Relaxed structures: P6/mmm YGa2(0001) on Cc Cu2SiS3(010)

7 cells of YGa2(0001) on 3 of Cu2SiS3(010), with [1-100] along [101]; the film is strained by +4.7% and +1.9% in the plane and −4.3% along its normal. The learned potential PET-MAD placed the film on the substrate, for up to three pairs of terminations. DFT then relaxed up to 6 Å on each side of the interface, with the rest of the substrate held and the rest of the film rigid, and the same atoms of each slab alone.

The interface (48 Cu, 42 Ga, 72 S, 24 Si and 21 Y atoms), relaxed in r2SCAN+rVV10:
207
Lattice="4.2906 5.9656 0 -14.5086 5.9656 0 0 0 46.08" pbc="T T F"
S 0.128 2.326 6.945
S -8.114 8.292 6.945
S -1.847 8.292 6.945
S -10.439 5.192 7.078
S -4.173 5.192 7.078
S 2.093 5.192 7.078
Cu -0.395 0.334 7.824
Si -4.512 3.282 7.793
Si 1.754 3.282 7.793
Cu -8.637 6.299 7.824
Cu -2.371 6.299 7.824
Si -6.488 9.248 7.793
Cu -7.054 2.967 8.927
Cu -0.787 2.967 8.927
Cu -9.03 8.933 8.927
S -3.074 2.322 8.962
S -11.316 8.287 8.962
S -5.05 8.287 8.962
Cu -11.313 5.957 9.053
Cu -5.047 5.957 9.053
Cu 1.22 5.957 9.053
S -7.241 5.27 9.229
S -0.974 5.27 9.229
S -9.216 11.236 9.229
Cu -4.102 2.993 10.868
Si -14.412 6.096 10.919
Si -8.145 6.096 10.919
Si -1.879 6.096 10.919
Cu -12.345 8.959 10.868
Cu -6.078 8.959 10.868
S 0.008 2.228 10.955
S -10.24 5.309 11.025
S -3.974 5.309 11.025
S 2.293 5.309 11.025
S -8.235 8.194 10.955
S -1.968 8.194 10.955
S -7.11 5.3 12.714
S -0.844 5.3 12.714
S -9.086 11.265 12.714
S -3.135 2.234 12.807
Cu -7.253 2.99 12.843
Cu -0.987 2.99 12.843
Si -11.29 6.106 12.812
Si -5.024 6.106 12.812
Si 1.243 6.106 12.812
S -11.377 8.199 12.807
S -5.111 8.199 12.807
Cu -9.229 8.956 12.843
S -10.402 5.275 14.517
S -4.135 5.275 14.517
S 2.131 5.275 14.517
Cu -0.013 0.014 14.584
Cu -8.255 5.98 14.584
Cu -1.989 5.98 14.584
Cu -4.134 2.997 14.698
Cu 2.132 2.997 14.698
Cu -6.11 8.963 14.698
S -0.014 2.292 14.765
S -8.257 8.258 14.765
S -1.99 8.258 14.765
Cu -11.374 5.973 16.439
Cu -5.108 5.973 16.439
Cu 1.159 5.973 16.439
Si -7.169 3.124 16.471
Si -0.903 3.124 16.471
S -7.256 5.216 16.476
S -0.99 5.216 16.476
Si -9.145 9.089 16.471
S -9.232 11.182 16.476
S -2.989 2.317 16.569
S -11.231 8.283 16.569
S -4.965 8.283 16.569
S 0.144 2.317 18.247
S -8.098 8.283 18.247
S -1.832 8.283 18.247
Si -4.036 3.124 18.345
Si 2.231 3.124 18.345
S -10.389 5.216 18.34
S -4.123 5.216 18.34
S 2.143 5.216 18.34
Si -6.012 9.089 18.345
Cu 0.001 0.007 18.377
Cu -8.241 5.973 18.377
Cu -1.975 5.973 18.377
S -3.147 2.292 20.051
Cu -7.267 2.997 20.117
Cu -1.001 2.997 20.117
S -11.39 8.258 20.051
S -5.123 8.258 20.051
Cu -9.243 8.963 20.117
Cu -11.388 5.98 20.232
Cu -5.122 5.98 20.232
Cu 1.145 5.98 20.232
S -7.269 5.275 20.299
S -1.002 5.275 20.299
S -9.244 11.241 20.299
Si 0.085 0.141 22.004
S -0.002 2.234 22.009
Cu -4.12 2.99 21.973
Cu 2.146 2.99 21.973
Si -8.157 6.106 22.004
Si -1.891 6.106 22.004
S -8.244 8.199 22.009
S -1.978 8.199 22.009
Cu -6.096 8.956 21.973
S -10.243 5.3 22.102
S -3.977 5.3 22.102
S 2.289 5.3 22.102
S -7.114 5.243 23.8
S -0.853 5.269 23.778
Cu -9.316 9.04 23.815
S -9.063 11.297 23.761
S -3.182 2.189 23.878
Cu -1.064 2.989 23.859
Si -5.045 6.073 23.89
Si 1.246 6.056 23.884
Si -11.266 6.171 23.852
S -5.145 8.177 23.937
S -11.429 8.258 23.939
Cu -2.976 8.852 23.976
S -4.133 5.129 25.523
S -10.327 5.354 25.549
Cu 0.005 0.09 25.617
S 2.161 5.239 25.601
S -8.247 8.263 25.61
S -0.013 2.344 25.72
Cu -4.346 2.827 25.733
Cu -1.832 5.97 25.74
Cu -8.132 6.008 25.77
Cu -6.145 8.983 25.937
S -2.219 8.196 26.023
Cu -12.328 8.854 26.069
Cu 0.708 6.543 26.747
Cu -11.677 6.469 26.982
Cu -5.035 6.004 27.445
S -9.137 11.127 27.407
Si -8.157 9.135 27.508
Si -0.838 2.847 27.638
S -3.066 2.624 27.657
S -0.797 5.137 27.694
Si -3.389 7.562 27.815
S -7.255 5.747 27.884
S -4.934 9.209 27.899
S -11.205 8.32 28.049
Y -9.825 5.839 29.364
Y 1.116 2.403 29.646
Y -6.699 3.58 29.554
Y -2.766 5.257 29.553
Y -6.352 7.668 29.564
Y 1.192 6.796 29.697
Y -9.761 10.031 29.757
Ga -1.582 2.849 31.33
Ga 2.281 4.507 31.398
Ga -5.158 5.391 31.418
Ga -12.519 6.178 31.425
Ga -1.236 7.124 31.388
Ga -8.717 7.834 31.446
Ga -4.756 9.654 31.555
Ga -7.223 9.9 31.599
Ga -0.519 0.551 31.682
Ga -4.067 3.149 31.715
Ga -3.718 7.408 31.68
Ga -0.19 4.842 31.805
Ga -7.611 5.651 31.883
Ga -11.162 8.192 32.009
Y 0.825 2.534 33.606
Y -6.544 3.361 33.6
Y -2.675 5.121 33.584
Y -10.11 5.89 33.611
Y 1.281 6.818 33.575
Y -6.17 7.673 33.584
Y -9.67 10.237 33.587
Ga -0.545 0.556 35.51
Ga -1.603 2.817 35.501
Ga -4.077 3.113 35.51
Ga 2.308 4.522 35.501
Ga -0.166 4.818 35.51
Ga -5.136 5.374 35.501
Ga -7.609 5.67 35.51
Ga -12.579 6.226 35.501
Ga -1.224 7.079 35.501
Ga -3.698 7.374 35.51
Ga -8.668 7.931 35.501
Ga -11.142 8.227 35.51
Ga -4.756 9.635 35.501
Ga -7.23 9.931 35.51
Y 0.881 2.539 37.49
Y -6.563 3.391 37.49
Y -2.652 5.096 37.49
Y -10.095 5.948 37.49
Y 1.26 6.8 37.49
Y -6.184 7.653 37.49
Y -9.716 10.209 37.49
Ga -0.551 0.554 39.18
Ga -1.607 2.817 39.187
Ga -4.084 3.111 39.18
Ga 2.304 4.521 39.187
Ga -0.172 4.816 39.18
Ga -5.139 5.373 39.187
Ga -7.616 5.668 39.18
Ga -12.583 6.225 39.187
Ga -1.228 7.078 39.187
Ga -3.705 7.372 39.18
Ga -8.672 7.93 39.187
Ga -11.149 8.225 39.18
Ga -4.76 9.634 39.187
Ga -7.237 9.929 39.18

The strained slab of P6/mmm YGa2(0001) alone (42 Ga and 21 Y atoms), relaxed in r2SCAN+rVV10:
63
Lattice="4.2906 5.9656 0 -14.5086 5.9656 0 0 0 22.4" pbc="T T F"
Y 0.877 2.512 6.628
Y -6.566 3.365 6.629
Y -2.654 5.07 6.628
Y -10.099 5.92 6.628
Y 1.257 6.775 6.628
Y -6.186 7.627 6.628
Y -9.719 10.183 6.628
Ga -0.548 0.532 8.302
Ga -1.606 2.791 8.267
Ga -4.081 3.089 8.294
Ga 2.305 4.495 8.261
Ga -0.169 4.794 8.297
Ga -5.139 5.348 8.269
Ga -7.613 5.646 8.297
Ga -12.583 6.2 8.261
Ga -1.227 7.052 8.268
Ga -3.702 7.35 8.295
Ga -8.671 7.904 8.263
Ga -11.146 8.203 8.302
Ga -4.76 9.609 8.267
Ga -7.234 9.907 8.301
Y 0.879 2.514 10.304
Y -6.566 3.366 10.304
Y -2.654 5.07 10.304
Y -10.097 5.922 10.304
Y 1.258 6.774 10.304
Y -6.186 7.627 10.304
Y -9.718 10.183 10.304
Ga -0.547 0.531 12.183
Ga -1.606 2.792 12.174
Ga -4.079 3.088 12.183
Ga 2.306 4.496 12.174
Ga -0.168 4.792 12.183
Ga -5.138 5.349 12.174
Ga -7.612 5.644 12.183
Ga -12.582 6.201 12.174
Ga -1.226 7.053 12.174
Ga -3.7 7.349 12.183
Ga -8.67 7.905 12.174
Ga -11.144 8.201 12.183
Ga -4.759 9.61 12.174
Ga -7.233 9.906 12.183
Y 0.879 2.514 14.163
Y -6.565 3.366 14.163
Y -2.654 5.07 14.163
Y -10.098 5.923 14.163
Y 1.258 6.775 14.163
Y -6.186 7.627 14.163
Y -9.719 10.184 14.163
Ga -0.554 0.529 15.853
Ga -1.609 2.791 15.86
Ga -4.086 3.086 15.853
Ga 2.302 4.495 15.86
Ga -0.175 4.79 15.853
Ga -5.142 5.348 15.86
Ga -7.619 5.642 15.853
Ga -12.586 6.2 15.86
Ga -1.23 7.052 15.86
Ga -3.707 7.347 15.853
Ga -8.674 7.904 15.86
Ga -11.151 8.199 15.853
Ga -4.763 9.609 15.86
Ga -7.239 9.904 15.853

The interface (48 Cu, 42 Ga, 72 S, 24 Si and 21 Y atoms), relaxed in r2SCAN+rVV10:
207
Lattice="4.2906 5.9656 0 -14.5086 5.9656 0 0 0 46.08" pbc="T T F"
S 0.128 2.326 6.78
S -8.114 8.292 6.78
S -1.847 8.292 6.78
S -10.439 5.192 6.913
S -4.173 5.192 6.913
S 2.093 5.192 6.913
Si -4.512 3.282 7.628
Si 1.754 3.282 7.628
Si -6.488 9.248 7.628
Cu -0.395 0.334 7.659
Cu -8.637 6.299 7.659
Cu -2.371 6.299 7.659
S -3.074 2.322 8.797
Cu -7.054 2.967 8.762
Cu -0.787 2.967 8.762
S -11.316 8.287 8.797
S -5.05 8.287 8.797
Cu -9.03 8.933 8.762
Cu -11.313 5.957 8.888
Cu -5.047 5.957 8.888
Cu 1.22 5.957 8.888
S -7.241 5.27 9.064
S -0.974 5.27 9.064
S -9.216 11.236 9.064
Cu -4.102 2.993 10.704
Cu -12.345 8.959 10.704
Cu -6.078 8.959 10.704
S 0.008 2.228 10.79
Si -14.412 6.096 10.754
Si -8.145 6.096 10.754
Si -1.879 6.096 10.754
S -8.235 8.194 10.79
S -1.968 8.194 10.79
S -10.24 5.309 10.86
S -3.974 5.309 10.86
S 2.293 5.309 10.86
S -7.11 5.3 12.549
S -0.844 5.3 12.549
S -9.086 11.265 12.549
S -3.135 2.234 12.642
Si -11.29 6.106 12.647
Si -5.024 6.106 12.647
Si 1.243 6.106 12.647
S -11.377 8.199 12.642
S -5.111 8.199 12.642
Cu -7.253 2.99 12.678
Cu -0.987 2.99 12.678
Cu -9.229 8.956 12.678
Cu -0.013 0.014 14.419
S -10.402 5.275 14.352
S -4.135 5.275 14.352
S 2.131 5.275 14.352
Cu -8.255 5.98 14.419
Cu -1.989 5.98 14.419
Cu -4.134 2.997 14.533
Cu 2.132 2.997 14.533
Cu -6.11 8.963 14.533
S -0.014 2.292 14.6
S -8.257 8.258 14.6
S -1.99 8.258 14.6
Si -7.169 3.124 16.306
Si -0.903 3.124 16.306
S -7.256 5.216 16.311
S -0.99 5.216 16.311
Cu -11.374 5.973 16.274
Cu -5.108 5.973 16.274
Cu 1.159 5.973 16.274
Si -9.145 9.089 16.306
S -9.232 11.182 16.311
S -2.989 2.317 16.404
S -11.231 8.283 16.404
S -4.965 8.283 16.404
S 0.144 2.317 18.082
S -8.098 8.283 18.082
S -1.832 8.283 18.082
Cu 0.001 0.007 18.212
Si -4.036 3.124 18.18
Si 2.231 3.124 18.18
S -10.389 5.216 18.175
S -4.123 5.216 18.175
S 2.143 5.216 18.175
Cu -8.241 5.973 18.212
Cu -1.975 5.973 18.212
Si -6.012 9.089 18.18
S -3.147 2.292 19.886
S -11.39 8.258 19.886
S -5.123 8.258 19.886
Cu -7.267 2.997 19.953
Cu -1.001 2.997 19.953
Cu -9.243 8.963 19.953
S -7.269 5.275 20.134
S -1.002 5.275 20.134
Cu -11.388 5.98 20.067
Cu -5.122 5.98 20.067
Cu 1.145 5.98 20.067
S -9.244 11.241 20.134
Si 0.085 0.141 21.839
S -0.002 2.234 21.844
Cu -4.12 2.99 21.808
Cu 2.146 2.99 21.808
Si -8.157 6.106 21.839
Si -1.891 6.106 21.839
S -8.244 8.199 21.844
S -1.978 8.199 21.844
Cu -6.096 8.956 21.808
S -10.243 5.3 21.938
S -3.977 5.3 21.938
S 2.289 5.3 21.938
S -7.116 5.297 23.599
S -0.846 5.32 23.643
S -3.081 2.229 23.669
Cu -7.279 3.002 23.732
Si -11.3 6.088 23.717
Si -5.025 6.107 23.713
Si 1.265 6.1 23.73
S -11.388 8.187 23.708
S -5.12 8.201 23.717
Cu -9.27 8.994 23.713
S -9.116 11.283 23.651
Cu -0.944 3.009 23.775
S -10.425 5.216 25.415
S -4.125 5.278 25.422
Cu -8.301 5.997 25.418
S 2.147 5.25 25.451
Cu -2.036 6.151 25.458
Cu 0.008 0.048 25.637
Cu -4.069 2.967 25.553
S -8.28 8.261 25.596
S -1.949 8.399 25.641
Cu -12.33 8.916 25.647
S 0.012 2.313 25.704
Cu -6.109 8.865 25.685
Cu -11.715 6.151 27.004
Cu -5.381 6.285 27.038
Cu 0.893 6.284 27.019
S -1.09 5.282 27.325
Si -1.011 3.088 27.402
S -7.392 5.375 27.359
S -3.067 2.431 27.495
Si -6.983 3.272 27.463
S -4.775 8.395 27.468
Si -9.102 8.778 27.483
S -9.261 10.962 27.521
S -11.313 8.258 27.55
Ga -5.798 3.432 29.615
Ga -1.742 5.286 29.65
Ga -7.919 8.183 29.576
Ga -0.537 2.923 29.724
Ga -5.348 7.928 29.691
Ga -12.511 8.673 29.729
Ga -2.204 1.015 29.89
Ga -4.335 5.509 29.852
Ga -8.896 10.536 29.927
Ga -9.189 6.084 30.1
Ga -11.627 6.431 30.34
Ga -0.362 7.287 30.347
Ga 3.181 4.782 30.357
Ga -8.146 3.866 30.499
Y -3.084 3.372 31.588
Y -6.674 6.004 31.641
Y 0.332 0.892 31.713
Y 0.617 4.899 31.671
Y -2.916 7.427 31.676
Y -6.472 9.991 31.697
Y -10.152 8.457 31.759
Ga -8.151 3.86 33.4
Ga 3.177 4.747 33.446
Ga -0.351 7.295 33.354
Ga -4.276 5.524 33.484
Ga -11.691 6.431 33.469
Ga -0.734 3.02 33.622
Ga -7.779 8.119 33.648
Ga -2.182 1.022 33.788
Ga 1.757 2.728 33.809
Ga -1.78 5.276 33.792
Ga -9.217 6.112 33.765
Ga -5.306 7.821 33.796
Ga -8.845 10.397 33.806
Ga -5.703 3.544 33.901
Y 0.318 0.725 35.587
Y -3.215 3.281 35.587
Y 0.697 4.986 35.587
Y -6.747 5.838 35.587
Y -2.836 7.543 35.587
Y -10.28 8.395 35.587
Y -6.368 10.099 35.587
Ga -2.171 1.006 37.579
Ga 1.74 2.711 37.579
Ga -0.734 3.005 37.581
Ga -5.704 3.563 37.579
Ga -8.178 3.857 37.581
Ga 3.178 4.709 37.581
Ga -1.792 5.267 37.579
Ga -4.266 5.561 37.581
Ga -9.236 6.12 37.579
Ga -11.71 6.414 37.581
Ga -0.355 7.266 37.581
Ga -5.324 7.824 37.579
Ga -7.799 8.118 37.581
Ga -8.857 10.381 37.579
Y 0.309 0.727 39.344
Y -3.224 3.283 39.344
Y 0.688 4.988 39.344
Y -6.756 5.84 39.344
Y -2.845 7.545 39.344
Y -10.288 8.397 39.344
Y -6.377 10.101 39.344

The strained slab of P6/mmm YGa2(0001) alone (42 Ga and 21 Y atoms), relaxed in r2SCAN+rVV10:
63
Lattice="4.2906 5.9656 0 -14.5086 5.9656 0 0 0 22.4" pbc="T T F"
Ga -2.157 0.998 6.686
Ga 1.754 2.702 6.691
Ga -0.72 2.999 6.685
Ga -5.69 3.555 6.686
Ga -8.164 3.851 6.68
Ga 3.191 4.703 6.682
Ga -1.778 5.259 6.689
Ga -4.253 5.555 6.681
Ga -9.222 6.111 6.69
Ga -11.697 6.408 6.685
Ga -0.342 7.26 6.682
Ga -5.31 7.816 6.687
Ga -7.785 8.112 6.678
Ga -8.843 10.373 6.684
Y 0.327 0.718 8.269
Y -3.207 3.277 8.268
Y 0.707 4.982 8.268
Y -6.737 5.834 8.268
Y -2.827 7.538 8.268
Y -10.268 8.391 8.268
Y -6.359 10.092 8.268
Ga -2.159 0.997 10.246
Ga 1.752 2.702 10.243
Ga -0.719 2.999 10.247
Ga -5.692 3.554 10.244
Ga 3.193 4.703 10.248
Ga -1.78 5.258 10.244
Ga -4.251 5.556 10.249
Ga -9.224 6.111 10.241
Ga -11.695 6.408 10.248
Ga -0.34 7.26 10.248
Ga -5.313 7.815 10.242
Ga -8.845 10.372 10.246
Ga -8.163 3.851 10.25
Ga -7.784 8.112 10.251
Y 0.327 0.72 12.114
Y -3.205 3.276 12.114
Y 0.707 4.981 12.114
Y -6.737 5.833 12.114
Y -2.826 7.538 12.114
Y -10.27 8.39 12.114
Y -6.358 10.094 12.114
Ga -2.161 1.001 14.106
Ga 1.75 2.706 14.106
Ga -0.724 3 14.108
Ga -5.694 3.558 14.106
Ga -8.168 3.852 14.108
Ga 3.187 4.704 14.108
Ga -1.782 5.263 14.106
Ga -4.257 5.556 14.108
Ga -9.226 6.115 14.106
Ga -11.701 6.409 14.108
Ga -0.345 7.261 14.108
Ga -5.315 7.819 14.106
Ga -7.789 8.113 14.108
Ga -8.847 10.376 14.106
Y 0.318 0.722 15.871
Y -3.214 3.278 15.871
Y 0.698 4.983 15.871
Y -6.746 5.835 15.871
Y -2.835 7.54 15.871
Y -10.279 8.392 15.871
Y -6.367 10.096 15.871
